Relaxed point defects in InVO4 (Cmcm)

Each is one defect in a periodic cell, named by the atoms that it adds and removes. Nearby atoms may have rearranged, and its site needn't be the most stable one. Unless it was free, the lattice is the bulk crystal's, which may come from another functional.

O in place of one In atom (In11O49V12, charge -4, atomic moments summing to 0.9 μB), loosely relaxed in r2SCAN:
72
Lattice="8.6173 -4.2617 0 0 8.5233 6.6446 0 -8.5233 6.6446" pbc="T T T"
O 1.213 -0.521 1.232
V 2.74 -1.186 1.531
O 7.063 -4.408 1.9
O 2.73 -2.213 2.918
O 0.052 2.1 2.929
O 5.69 -6.449 3.055
In 0.217 0.02 3.097
In 5.55 -0.034 3.226
O 2.51 0.148 3.18
In 2.877 -4.245 3.274
O 8.594 -6.322 3.631
O 5.64 -2.135 3.552
O 2.944 2.294 3.637
O 7.043 0.109 4.836
O 7.133 -8.313 4.921
O 1.457 -4.024 4.941
O 7.18 -4.034 4.93
V 5.726 -3.066 4.94
V 2.811 1.136 4.883
V 8.555 1.083 4.918
O 1.448 4.374 4.935
O 4.357 -8.301 4.954
V 2.857 -7.319 4.959
V 8.591 -7.312 4.962
O 4.242 -4.057 4.985
O 4.328 0.198 5.023
O 1.263 0.246 5.148
O 5.838 -10.647 6.282
O 5.741 -2.087 6.306
O 8.51 1.85 6.327
O 2.828 2.109 6.282
O 2.826 -6.361 6.36
O 8.552 -6.399 6.368
In 5.75 -8.563 6.596
In 2.82 -4.278 6.619
In 5.788 0.067 6.582
In 2.859 4.206 6.588
In 8.497 -4.261 6.65
O 0.001 -6.119 6.829
O 5.738 -6.386 6.898
O 2.831 -2.136 6.893
O 8.528 -2.132 6.92
O 5.82 2.134 6.933
O 2.955 6.267 6.869
O 4.326 -8.741 8.117
V 8.598 -9.624 8.249
V 2.835 -1.139 8.238
O 4.311 -0.161 8.214
O 7.079 -8.668 8.305
V 5.703 -5.45 8.281
O 7.183 -4.473 8.321
O 4.254 -4.425 8.265
O 1.473 -4.335 8.288
V 8.577 -1.201 8.303
O 1.346 -0.192 8.288
O 7.109 -0.2 8.303
V 5.752 3.082 8.341
O 1.439 4.012 8.275
O 4.221 4.013 8.273
O 5.665 -6.426 9.63
O 2.887 -2.067 9.629
O 8.59 -2.182 9.653
In 2.834 -4.173 9.942
In 5.676 -0.002 9.926
In -0.001 -0.049 10.067
O 0.01 -2.134 10.216
O 5.701 -2.085 10.16
O 2.854 2.197 10.238
O 7.05 -4.13 11.422
V 5.737 -3.073 11.541
O 1.525 0.177 11.48
O 4.229 -4.025 11.571

V in place of one O atom (In12O47V13, charge +1, atomic moments summing to 3.6 μB), loosely relaxed in r2SCAN:
72
Lattice="8.6173 -4.2617 0 0 8.5233 6.6446 0 -8.5233 6.6446" pbc="T T T"
O 7.244 -4.449 1.671
V 2.86 -1.187 1.671
O 1.396 -0.188 1.672
O 4.349 -0.22 1.675
O 5.718 -6.365 3.046
O 2.849 -2.154 3.035
O 0.019 2.122 3.032
In 8.613 -4.253 3.34
In 2.945 -4.247 3.34
In 5.756 -0.013 3.325
O 8.597 -6.379 3.634
O 5.788 -2.124 3.682
O 2.866 2.222 3.757
V 2.855 -7.353 4.921
O 1.495 -4.092 4.94
O 7.128 -8.37 4.969
O 4.323 -8.333 5.001
V 8.609 -7.396 4.959
O 4.292 -4.049 5.022
O 1.442 0.162 4.955
O 4.34 0.199 4.976
O 7.138 0.175 5.016
V 2.871 1.178 5.041
V 8.611 1.161 4.999
O 1.485 4.452 5.011
O 7.27 -4.058 5.053
V 5.792 -3.071 5.057
O 2.85 -6.308 6.204
O 5.745 -10.645 6.323
O 8.61 2.154 6.342
O 8.595 -6.511 6.379
O 5.765 -2.094 6.42
In 0 -8.51 6.65
In 2.853 -4.196 6.644
In 5.7 0.04 6.639
O 2.883 2.038 6.563
In 2.934 4.289 6.624
In 5.745 -8.537 6.66
In 0.085 -0.165 6.677
O 0.007 -6.398 6.935
O 5.688 -6.423 6.928
O 2.73 -2.046 6.914
O 0.212 1.987 6.945
O 5.729 2.153 6.931
O 2.846 6.386 6.939
V 8.454 -1.145 8.193
O 7.137 -8.732 8.314
V 5.7 -5.463 8.295
V 0.004 -5.445 8.307
O 7.214 -4.526 8.284
O 1.48 -4.447 8.301
O 4.239 -4.425 8.304
V 2.84 -1.123 8.301
O 4.271 -0.123 8.313
O 7.02 -0.11 8.329
V 1.879 1.661 8.324
V 5.767 3.102 8.31
O 1.616 3.765 8.292
O 4.313 4.118 8.303
O 0.236 1.965 9.53
O 5.705 -6.419 9.665
O 2.717 -2.044 9.686
In 8.591 -4.357 9.961
In 2.848 -4.194 9.956
In 5.7 0.042 9.993
O 2.895 2.028 10.04
O 8.581 -6.454 10.234
O 5.748 -2.094 10.22
O 7.231 -4.052 11.612
O 4.27 -4.046 11.592
V 5.759 -3.06 11.588
O 1.407 0.176 11.636

V in place of one O atom (In12O47V13, charge +3, atomic moments summing to 1.8 μB), loosely relaxed in r2SCAN:
72
Lattice="8.6173 -4.2617 0 0 8.5233 6.6446 0 -8.5233 6.6446" pbc="T T T"
In 8.598 -4.244 0.007
O 7.209 -4.462 1.661
V 2.857 -1.135 1.66
O 1.379 -0.16 1.662
O 4.344 -0.17 1.661
O 5.738 -6.41 3.029
O 2.847 -2.093 3.034
O 8.615 -2.137 3.036
In 8.597 -4.243 3.315
In 5.752 0.002 3.307
In 2.971 -4.156 3.366
O 8.608 -6.364 3.66
O 5.727 -2.106 3.685
O 2.849 2.178 3.786
V 2.85 -7.365 4.893
O 1.492 -4.105 4.929
O 7.125 -8.358 4.957
O 4.302 -8.324 4.988
V 8.613 -7.391 4.971
O 4.283 -4.056 5.045
O 7.246 -4.036 5.018
O 1.409 0.183 4.999
O 4.3 0.2 4.977
O 7.124 0.164 5.008
V 8.613 1.13 4.996
O 1.491 4.415 5.037
V 5.762 -3.052 5.052
V 2.849 1.161 5.073
O 2.848 -6.347 6.18
O 5.729 -10.632 6.282
O 8.608 2.157 6.308
O 0.006 -2.257 6.407
O 5.755 -2.091 6.432
In 8.58 -4.444 6.622
In 5.702 0.022 6.615
O 2.868 2.069 6.624
In 2.97 4.367 6.602
In 5.754 -8.523 6.66
In 2.839 -4.233 6.653
O 8.615 -10.661 6.93
O 5.709 -6.398 6.94
O 2.75 -2.067 6.92
O 5.736 2.115 6.935
O 2.847 6.431 6.931
O 0.299 1.973 7.068
V 8.613 -9.712 8.306
O 7.135 -8.728 8.307
V 5.711 -5.444 8.306
O 1.489 -4.468 8.306
O 7.258 -4.493 8.306
O 4.24 -4.435 8.307
V 2.85 -1.166 8.305
V 8.557 -1.155 8.308
O 7.091 -0.239 8.306
O 4.227 -0.074 8.307
V 2.03 1.653 8.307
V 5.749 3.076 8.305
O 1.521 3.91 8.307
O 4.255 4.065 8.307
O 0.302 1.968 9.544
O 5.711 -6.397 9.673
O 2.748 -2.066 9.69
In 8.579 -4.448 9.989
In 2.839 -4.232 9.958
In 5.703 0.021 9.995
O 2.87 2.068 9.987
O 0.004 -2.261 10.203
O 5.757 -2.093 10.18
O 4.283 -4.056 11.566
O 7.246 -4.04 11.593
V 5.763 -3.054 11.559
O 1.411 0.178 11.611

V in place of one O atom (In12O47V13, charge +5, atomic moments summing to 1.8 μB), loosely relaxed in r2SCAN:
72
Lattice="8.6173 -4.2617 0 0 8.5233 6.6446 0 -8.5233 6.6446" pbc="T T T"
In 0.083 -0.141 0.158
V 2.989 -1.268 1.72
O 4.406 -0.189 1.717
O 7.335 -4.664 1.791
O 1.481 -0.343 1.768
O 5.56 -6.369 3.069
O 3.018 -2.201 3.109
In 3.159 -4.27 3.21
In 5.831 -0.015 3.31
In 0.129 -0.304 3.388
O 5.892 -2.145 3.563
O 2.89 2.156 3.615
O 0.384 -2.433 3.811
O 6.888 -8.204 4.841
O 7.324 -4.112 4.925
V 5.849 -3.11 4.918
O 4.388 0.176 4.931
O 4.194 -8.272 4.986
O 4.308 -4.075 4.967
O 7.197 0.129 4.96
O 1.404 0.209 4.996
V 2.924 1.175 4.968
O 1.49 4.427 5.02
V 0.015 5.416 4.997
V 2.766 -7.225 5.061
V 8.439 -7.376 5.208
O 0.4 -4.819 5.841
O 6.097 -10.358 6.29
O 5.845 -2.195 6.311
O 8.367 -6.3 6.438
O 2.921 2.111 6.355
O 0.003 6.339 6.39
O 2.823 -6.302 6.462
In 5.771 -0.064 6.57
In 5.525 -8.259 6.672
In 0.02 0.139 6.651
In 2.784 4.195 6.688
In 3.302 -4.301 6.807
O 2.685 -2.31 6.841
O 5.816 2.037 6.948
O 5.652 -6.194 6.969
O 2.993 6.325 6.979
O 0.027 2.241 7.061
V 0.111 -5.063 7.677
O 0.016 -6.701 7.801
O 4.302 -0.329 8.135
O 7.249 -8.58 8.175
V 2.809 -1.291 8.195
O 4.377 4.095 8.155
O 1.424 -0.191 8.271
V 5.784 3.013 8.288
V 5.852 -5.368 8.432
O 1.546 -4.446 8.358
O 7.31 -4.364 8.378
V 8.596 -1.055 8.396
O 7.106 -0.164 8.372
O 1.473 4.12 8.419
O 4.41 -4.333 8.569
O 2.874 -2.147 9.622
O 5.895 -6.404 9.724
In 5.402 0.088 9.848
O 8.557 -2.068 9.882
In 0.12 -0.08 9.967
In 2.854 -4.263 10.053
O 0.045 -2.134 10.282
O 2.7 2.279 10.35
O 5.885 -2.006 10.424
V 7.65 -1.573 11.438
O 4.288 -4.023 11.732
O 7.341 -3.737 11.726
O 1.308 0.305 11.735
V 5.685 -3.05 11.776

V in place of one O atom (In12O47V13, charge +7), loosely relaxed in r2SCAN:
72
Lattice="8.6173 -4.2617 0 0 8.5233 6.6446 0 -8.5233 6.6446" pbc="T T T"
O 2.749 -1.658 0.244
O 7.343 -4.59 1.664
V 2.864 -0.74 1.661
O 1.44 0.248 1.665
O 5.738 -6.52 2.99
O 8.508 -2.123 3.067
O 2.759 -1.66 3.077
In 5.785 0.021 3.314
In 0.065 0.058 3.325
In 2.811 -3.582 3.554
O 5.514 -2.106 3.568
O 0.07 -2.082 3.702
O 2.805 1.996 3.844
V 2.844 -7.537 4.83
O 7.1 -4.133 4.768
O 4.299 -8.44 4.922
V 5.671 -3.097 4.899
V 8.603 1.213 4.91
O 7.131 -8.297 5
O 1.435 -4.109 4.997
O 4.192 -4.124 4.978
O 4.302 0.088 5.042
O 7.137 0.225 4.962
O 1.443 4.423 4.973
V 8.6 -7.315 5.056
O 1.359 0.105 5.141
V 2.844 0.986 5.127
O 2.809 -6.524 6.111
O 5.83 -2.219 6.315
O 0.062 6.442 6.266
O 5.506 -10.628 6.397
In 2.828 4.945 6.414
In 8.196 -4.351 6.494
O 0.072 -2.117 6.464
In 0.067 -8.466 6.648
In 5.85 -0.131 6.609
In 5.784 -8.499 6.651
In 2.812 -4.458 6.671
O 2.878 1.802 6.815
O 8.509 -10.647 6.901
O 5.755 -6.376 6.899
O 2.983 -2.274 6.948
O 0.057 1.946 6.988
O 5.746 2.006 6.974
V 8.549 -9.733 8.306
O 7.119 -8.7 8.305
O 4.366 -8.424 8.304
V 5.693 -5.487 8.309
O 4.187 -4.576 8.307
O 1.46 -4.538 8.306
O 7.192 -4.443 8.31
V 3.022 -1.369 8.304
V 8.606 -1.327 8.314
O 4.415 -0.331 8.302
O 7.218 -0.29 8.306
V 3.046 2.598 8.301
V 5.919 2.98 8.306
O 1.727 3.841 8.312
O 4.21 3.931 8.303
O 5.754 -6.379 9.715
O 2.989 -2.274 9.66
O 0.048 1.962 9.653
O 2.869 1.777 9.773
In 2.81 -4.458 9.941
In 5.845 -0.132 9.997
In 8.201 -4.344 10.122
O 0.072 -2.113 10.147
O 5.832 -2.22 10.292
O 1.363 0.099 11.475
O 4.198 -4.126 11.627
V 5.674 -3.095 11.71
O 7.103 -4.129 11.848

V in place of one O atom (In12O47V13, charge -1, atomic moments summing to 3.6 μB), loosely relaxed in r2SCAN:
72
Lattice="8.6173 -4.2617 0 0 8.5233 6.6446 0 -8.5233 6.6446" pbc="T T T"
O 7.215 -4.454 1.649
V 2.868 -1.17 1.647
O 1.391 -0.196 1.637
O 4.359 -0.213 1.664
O 2.861 -2.113 3.03
O 0.002 2.109 3.046
O 5.718 -6.366 3.065
In 8.595 -4.272 3.329
In 5.758 0.001 3.35
In 2.87 -4.2 3.352
O 8.58 -6.393 3.547
O 5.756 -2.11 3.663
O 2.913 2.208 3.662
O 1.454 0.188 4.839
O 7.116 -8.354 4.946
V 8.582 -7.34 4.94
O 4.343 -8.329 5.03
V 2.87 -7.32 5.028
O 1.465 -4.055 4.97
O 4.277 -4.064 4.98
O 7.243 -4.015 5.043
V 5.756 -3.068 5.036
O 4.347 0.187 4.994
V 8.591 1.067 5.043
V 2.884 1.189 4.99
O 1.5 4.402 5.02
O 7.081 0.142 5.08
O 5.836 -10.672 6.293
O 8.547 -6.381 6.285
O 2.895 -6.277 6.324
O 5.644 -2.127 6.427
O 8.607 2.119 6.353
O 2.746 2.038 6.54
In 2.933 4.271 6.61
In 5.776 -8.547 6.652
In 2.875 -4.169 6.662
O 8.506 -1.787 6.67
In 5.605 -0.015 6.71
In 0.177 0.068 6.711
O 2.9 6.383 6.93
O 0.006 -6.416 6.95
O 5.745 -6.447 6.951
O 2.689 -2.108 6.962
O 5.696 2.12 6.96
V 8.559 -1.058 8.146
O 7.139 -8.747 8.325
V 0.009 -5.459 8.32
V 5.748 -5.474 8.322
O 1.475 -4.467 8.325
O 4.283 -4.439 8.303
V 5.742 3.088 8.323
O 1.545 4.037 8.271
O 4.271 4.078 8.323
O 7.222 -4.545 8.351
V 2.714 -1.255 8.445
O 6.981 -0.196 8.361
O 4.018 0.113 8.363
V 2.241 1.39 8.41
O 0.305 1.868 9.181
O 5.72 -6.435 9.701
In 0.265 -0.263 9.843
O 2.884 -2.153 9.877
In 2.904 -4.245 9.973
In 5.626 0.021 9.985
O 5.75 -2.115 10.208
O 2.814 2.136 10.167
O 8.538 -6.605 10.257
O 7.327 -4.055 11.498
O 4.355 -4.111 11.64
V 5.832 -3.102 11.56
O 1.437 0.2 11.733
In 8.59 -4.275 13.264

V in place of one O atom (In12O47V13, charge +2, atomic moments summing to 2.7 μB), loosely relaxed in r2SCAN:
72
Lattice="8.6173 -4.2617 0 0 8.5233 6.6446 0 -8.5233 6.6446" pbc="T T T"
O 7.229 -4.458 1.661
V 2.858 -1.177 1.66
O 1.389 -0.187 1.662
O 4.346 -0.212 1.661
O 5.739 -6.394 3.034
O 2.848 -2.139 3.031
O 0.008 2.122 3.034
In 8.609 -4.248 3.325
In 5.749 -0.01 3.311
In 2.975 -4.214 3.366
O 8.607 -6.371 3.645
O 5.756 -2.119 3.684
O 2.857 2.203 3.765
V 2.858 -7.347 4.908
O 1.496 -4.091 4.938
O 7.131 -8.361 4.957
O 4.318 -8.323 4.993
V 8.614 -7.387 4.969
O 4.292 -4.055 5.045
O 7.26 -4.044 5.038
O 1.415 0.186 4.985
O 4.318 0.2 4.972
O 7.131 0.161 5.007
V 8.614 1.134 4.999
O 1.495 4.429 5.028
V 5.778 -3.061 5.058
V 2.858 1.178 5.055
O 2.854 -6.321 6.199
O 5.757 -10.644 6.283
O 8.608 2.15 6.322
O 8.609 -6.507 6.395
O 5.759 -2.092 6.428
In 8.611 -12.772 6.641
In 5.701 0.03 6.614
O 2.866 2.061 6.577
In 2.974 4.31 6.601
In 5.75 -8.534 6.654
In 2.845 -4.21 6.655
In 0.014 -0.163 6.655
O 0.008 -6.401 6.933
O 5.7 -6.415 6.94
O 2.739 -2.049 6.924
O 5.738 2.131 6.93
O 2.846 6.386 6.933
O 0.165 2.035 7.029
O 7.134 -8.736 8.306
V 5.704 -5.457 8.306
V 0 -5.449 8.306
O 1.482 -4.454 8.306
O 7.23 -4.51 8.306
O 4.24 -4.428 8.307
V 2.856 -1.13 8.304
V 8.521 -1.13 8.313
O 7.08 -0.158 8.305
O 4.29 -0.131 8.305
V 1.871 1.654 8.304
V 5.762 3.084 8.305
O 1.571 3.826 8.309
O 4.285 4.085 8.306
O 0.162 2.035 9.595
O 5.702 -6.413 9.673
O 2.737 -2.046 9.685
In 2.845 -4.208 9.956
In 0.013 -0.167 9.956
In 5.7 0.029 9.995
O 2.866 2.059 10.031
O 8.607 -6.51 10.216
O 5.761 -2.093 10.183
O 4.292 -4.053 11.565
O 7.26 -4.049 11.573
V 5.779 -3.062 11.553
O 1.416 0.182 11.624

V in place of one O atom (In12O47V13, charge +4, atomic moments summing to 2.6 μB), loosely relaxed in r2SCAN:
72
Lattice="8.6173 -4.2617 0 0 8.5233 6.6446 0 -8.5233 6.6446" pbc="T T T"
O 4.396 -0.276 1.611
O 1.393 -0.234 1.601
O 7.196 -4.512 1.653
V 2.882 -1.228 1.653
O 8.543 -2.26 2.489
O 2.839 -2.159 3.04
O 5.712 -6.431 3.097
In 2.908 -4.261 3.335
In 0.017 0.022 3.295
In 5.706 0.019 3.316
O 0.086 -2.123 3.567
O 5.766 -2.102 3.581
O 2.915 2.197 3.621
O 7.188 -8.421 4.886
V 8.608 -7.286 4.943
O 7.238 -4.042 4.929
V 5.75 -3.064 4.94
O 7.148 0.133 4.928
O 1.362 0.264 4.946
O 4.258 -8.419 5.045
O 4.219 -4.023 4.971
O 4.331 0.2 4.963
V 2.875 1.212 4.974
O 1.506 4.35 4.961
V 0.026 5.319 4.981
V 8.412 -10.147 5.112
V 2.833 -7.312 5.114
O 1.249 -4.372 5.066
O 6.806 -10.506 6.276
O 8.584 -6.358 6.306
O 5.763 -2.137 6.327
O 2.966 -6.333 6.438
O 2.878 2.123 6.376
O 0.031 6.112 6.467
In 5.726 -8.419 6.642
In 8.611 -4.208 6.605
In 5.728 -0.032 6.598
In 2.979 -4.196 6.682
In 8.541 3.879 6.699
In 2.805 4.2 6.698
O 5.755 -6.336 6.882
O 2.763 -2.12 6.875
O 2.882 6.327 6.938
O 5.748 2.068 6.975
O 8.601 -2.102 7.06
V 8.573 -9.524 8.092
O 7.181 -8.525 8.292
V 5.764 -5.417 8.291
O 1.456 -4.434 8.268
O 7.237 -4.417 8.279
V 2.832 -1.191 8.269
O 1.382 -0.158 8.306
O 4.325 -0.236 8.258
O 7.096 -0.201 8.343
V 5.705 3.018 8.341
O 4.241 4.018 8.317
O 4.296 -4.409 8.351
V 8.564 -1.13 8.385
O 1.421 4.076 8.399
O 5.777 -6.39 9.639
O 2.868 -2.141 9.647
In 8.599 -4.321 9.906
O 8.552 -2.084 9.887
In 5.585 0.002 9.935
In 2.933 -4.235 10.002
O 0.103 -2.088 10.381
O 5.841 -2.141 10.403
O 2.875 2.135 10.389
O 7.147 -4.237 11.576
V 5.852 -3.096 11.749
O 4.319 -3.894 11.806
O 0.999 0.757 11.846

V in place of one O atom (In12O47V13, charge +6, atomic moments summing to 0.9 μB), loosely relaxed in r2SCAN:
72
Lattice="8.6173 -4.2617 0 0 8.5233 6.6446 0 -8.5233 6.6446" pbc="T T T"
In 0.103 -0.148 0.163
V 2.983 -1.281 1.743
O 4.398 -0.199 1.74
O 7.346 -4.661 1.791
O 1.484 -0.341 1.779
O 5.588 -6.357 3.097
O 2.995 -2.212 3.135
In 3.198 -4.271 3.222
In 5.835 -0.022 3.315
In 0.132 -0.263 3.395
O 5.889 -2.152 3.571
O 2.886 2.152 3.618
O 0.375 -2.408 3.845
O 6.917 -8.3 4.803
O 7.332 -4.111 4.939
V 5.856 -3.109 4.931
O 4.387 0.176 4.925
O 4.201 -8.26 4.99
V 2.755 -7.227 5.044
O 4.326 -4.09 4.982
O 7.201 0.097 4.968
O 1.406 0.212 5.012
V 2.927 1.177 4.975
O 1.498 4.409 5.036
V 0.016 5.383 4.996
V 8.455 -7.363 5.233
O 0.388 -4.824 5.803
O 6.1 -10.346 6.272
O 5.85 -2.199 6.327
O 2.801 -6.306 6.442
O 2.934 2.112 6.364
O 8.608 2.087 6.361
O 8.355 -6.299 6.46
In 5.755 -0.071 6.557
In 5.491 -8.255 6.695
In 0.02 0.154 6.658
In 2.804 4.19 6.692
In 3.318 -4.312 6.811
O 2.648 -2.333 6.832
O 5.665 -6.194 6.977
O 5.831 2.022 6.97
O 2.998 6.316 6.997
O 0.037 2.266 7.069
V 0.096 -5.073 7.659
O 8.614 -10.97 7.763
O 4.291 -0.346 8.116
O 7.236 -8.586 8.152
V 2.795 -1.307 8.18
O 4.388 4.089 8.157
O 1.533 -4.467 8.339
O 1.42 -0.189 8.275
V 5.8 3.013 8.298
V 5.858 -5.363 8.443
O 7.319 -4.338 8.408
V 8.605 -1.014 8.379
O 7.12 -0.149 8.375
O 1.465 4.15 8.423
O 4.408 -4.342 8.582
O 2.867 -2.16 9.609
O 5.91 -6.402 9.727
In 5.351 0.118 9.828
In 2.828 -4.278 10.043
O 8.566 -1.997 9.972
In 0.133 -0.168 9.972
O 0.046 -2.21 10.248
O 2.691 2.281 10.332
O 5.893 -1.962 10.395
V 7.636 -1.542 11.368
O 4.298 -4.013 11.72
O 7.358 -3.626 11.705
V 5.662 -3.016 11.749
O 1.3 0.289 11.71

V in place of one O atom (In12O47V13, charge -2, atomic moments summing to 4.6 μB), loosely relaxed in r2SCAN:
72
Lattice="8.6173 -4.2617 0 0 8.5233 6.6446 0 -8.5233 6.6446" pbc="T T T"
O 7.253 -4.441 1.661
V 2.888 -1.184 1.661
O 1.426 -0.191 1.667
O 4.377 -0.224 1.66
O 5.721 -6.363 3.034
O 2.891 -2.145 3.031
O 0.005 2.118 3.03
In 2.93 -4.253 3.347
In 0.006 -0.008 3.346
In 5.776 -0.012 3.346
O 8.601 -6.399 3.555
O 5.812 -2.127 3.672
O 2.864 2.297 3.683
O 7.098 -8.4 4.871
V 8.581 -7.42 4.896
O 1.484 -4.086 4.93
O 1.443 0.171 4.895
O 4.347 0.186 4.95
O 4.347 -8.343 5.005
V 2.886 -7.305 4.996
O 4.318 -4.063 4.991
V 2.883 1.217 4.968
O 1.476 4.437 5.035
O 7.282 -4.059 5.074
V 5.808 -3.085 5.05
O 7.099 0.124 5.093
V 8.576 1.11 5.069
O 5.801 -10.645 6.297
O 8.503 -6.546 6.312
O 2.868 -6.233 6.294
O 5.728 -2.123 6.421
O 8.596 2.121 6.417
O 2.884 2.079 6.54
In 5.773 -8.523 6.615
In 2.874 -4.166 6.648
In 2.924 4.269 6.619
In 0.221 -0.184 6.725
In 5.554 0.014 6.683
O 2.757 -2.088 6.849
O 0.005 -6.404 6.936
O 5.724 -6.426 6.931
O 5.722 2.163 6.923
O 2.883 6.38 6.935
O 0.225 2.006 7.043
O 7.132 -8.739 8.303
V 5.734 -5.461 8.309
V 0.006 -5.447 8.305
O 7.218 -4.543 8.307
O 1.459 -4.438 8.306
O 4.275 -4.419 8.311
V 2.629 -1.166 8.297
V 8.461 -1.095 8.296
O 6.935 -0.129 8.303
O 4.07 0.029 8.304
V 1.929 1.66 8.31
V 5.77 3.106 8.301
O 1.6 3.896 8.302
O 4.323 4.129 8.302
O 0.221 2.029 9.578
O 5.725 -6.442 9.677
O 2.727 -2.082 9.749
In 0.22 -0.158 9.899
In 5.559 0.011 9.924
In 2.868 -4.157 9.964
O 2.883 2.089 10.068
O 5.716 -2.128 10.191
O 8.509 -6.528 10.307
O 7.276 -4.051 11.546
O 4.308 -4.061 11.623
V 5.799 -3.082 11.567
O 1.441 0.168 11.726
In 0.01 -0.008 13.27

V in place of one In atom (In11O48V13, charge +2), loosely relaxed in r2SCAN:
72
Lattice="8.6173 -4.2617 0 0 8.5233 6.6446 0 -8.5233 6.6446" pbc="T T T"
O 7.339 -4.51 1.396
O 1.284 -0.243 1.393
V 2.855 -1.193 1.545
O 4.322 -0.2 1.613
O 5.813 -6.398 2.944
O 2.807 -2.131 2.918
O 0.008 2.075 3.01
In 2.863 -4.268 3.299
In 0.012 -0.052 3.27
In 5.734 -0.005 3.299
O 0.005 -2.134 3.55
O 5.768 -2.109 3.565
O 2.858 2.147 3.595
O 4.268 -4.059 4.924
O 7.232 -4.077 4.917
V 0.002 -3.076 4.943
V 5.759 -3.085 4.926
O 1.394 0.176 4.929
O 4.319 -8.328 4.965
O 7.136 -8.327 4.966
V 2.851 -7.342 5.041
O 1.478 -4.064 4.971
O 4.353 0.181 4.957
O 7.168 0.277 4.991
V 2.867 1.165 4.952
V 8.616 1.263 4.985
O 1.45 4.534 4.984
O 0.001 -2.118 6.307
O 5.768 -2.149 6.31
O 2.845 2.108 6.332
O 0.001 6.698 6.28
O 5.707 -10.625 6.39
O 2.923 -6.361 6.375
In 5.739 -8.487 6.615
In 2.912 -4.227 6.612
In 5.711 -0.057 6.637
In 0.001 -0.012 6.622
In 2.876 4.204 6.635
O 5.767 -6.39 6.917
O 2.855 -2.136 6.94
O 0 2.092 6.948
O 5.693 2.079 6.881
O 2.911 6.342 6.858
O 8.615 -10.985 6.973
V 5.766 3.062 8.214
O 7.168 -8.815 8.267
V 0.002 -5.542 8.268
V 5.752 -5.447 8.297
O 1.448 -4.56 8.259
O 4.266 -4.462 8.297
O 7.226 -4.459 8.316
V 2.859 -1.199 8.323
V 8.614 -1.211 8.31
O 1.389 -0.205 8.326
O 4.351 -0.227 8.326
O 7.14 -0.221 8.281
O 1.48 4.04 8.287
O 4.296 4.044 8.287
O 5.765 -6.427 9.655
O 2.848 -2.172 9.687
O 8.61 -2.151 9.706
In 2.882 -4.275 9.953
In 8.613 -4.234 9.973
In 5.754 -0.014 9.953
O 8.611 -6.354 10.242
O 5.807 -2.154 10.331
O 2.804 2.114 10.309
O 4.297 -4.086 11.639
V 5.759 -3.09 11.703
O 7.336 -4.041 11.86
O 1.277 0.229 11.854
V 8.613 -4.268 13.265

V in place of one In atom (In11O48V13, charge +1, atomic moments summing to 0.9 μB), loosely relaxed in r2SCAN:
72
Lattice="8.6173 -4.2617 0 0 8.5233 6.6446 0 -8.5233 6.6446" pbc="T T T"
O 7.315 -4.523 1.472
O 1.306 -0.255 1.469
V 2.851 -1.192 1.574
O 4.324 -0.193 1.631
O 2.816 -2.14 2.948
O 5.806 -6.41 2.964
O 0.002 2.083 3.024
In 2.866 -4.269 3.297
In 0.005 -0.065 3.255
In 5.744 -0.006 3.297
O 0.003 -2.158 3.581
O 5.768 -2.111 3.574
O 2.855 2.144 3.591
O 4.271 -4.056 4.936
O 7.231 -4.08 4.925
V 5.761 -3.085 4.935
O 1.389 0.176 4.931
V 2.862 1.166 4.95
O 4.32 -8.332 4.958
O 7.133 -8.337 4.979
V 2.846 -7.342 5.019
O 1.48 -4.077 4.978
V 0.001 -3.092 4.968
O 4.349 0.183 4.952
O 7.164 0.276 4.987
O 1.456 4.534 4.987
V -0.001 5.531 4.982
O 0.002 -2.12 6.327
O 5.766 -2.139 6.315
O 2.846 2.116 6.325
O 0 6.669 6.288
O 5.706 -10.634 6.373
O 2.923 -6.368 6.365
In 5.722 -8.505 6.62
In 2.903 -4.246 6.619
In 0 -0.012 6.625
In 5.716 -0.038 6.631
In 2.895 4.224 6.631
O 5.771 -6.398 6.925
O 8.616 -2.165 6.924
O 2.851 -2.145 6.936
O 5.695 2.085 6.888
O 2.911 6.351 6.876
O -0.001 -6.695 6.963
V 5.772 3.06 8.233
O 7.162 -8.818 8.263
V 0 -5.554 8.268
V 5.756 -5.447 8.3
O 1.453 -4.561 8.263
O 4.269 -4.464 8.299
O 7.228 -4.458 8.318
V 2.856 -1.199 8.315
O 1.388 -0.202 8.324
O 4.346 -0.229 8.314
O 7.138 -0.207 8.272
V 0 3.069 8.282
O 4.297 4.05 8.293
O 1.485 4.053 8.272
O 5.764 -6.425 9.659
O 2.849 -2.171 9.678
O 8.614 -2.125 9.671
In 2.873 -4.275 9.954
In 8.614 -4.218 9.994
In 5.751 -0.015 9.953
O 8.615 -6.365 10.228
O 5.802 -2.145 10.302
O 2.812 2.126 10.288
O 4.293 -4.091 11.62
V 5.766 -3.092 11.676
O 7.311 -4.03 11.782
O 1.303 0.24 11.776
V -0.001 -0.01 13.267
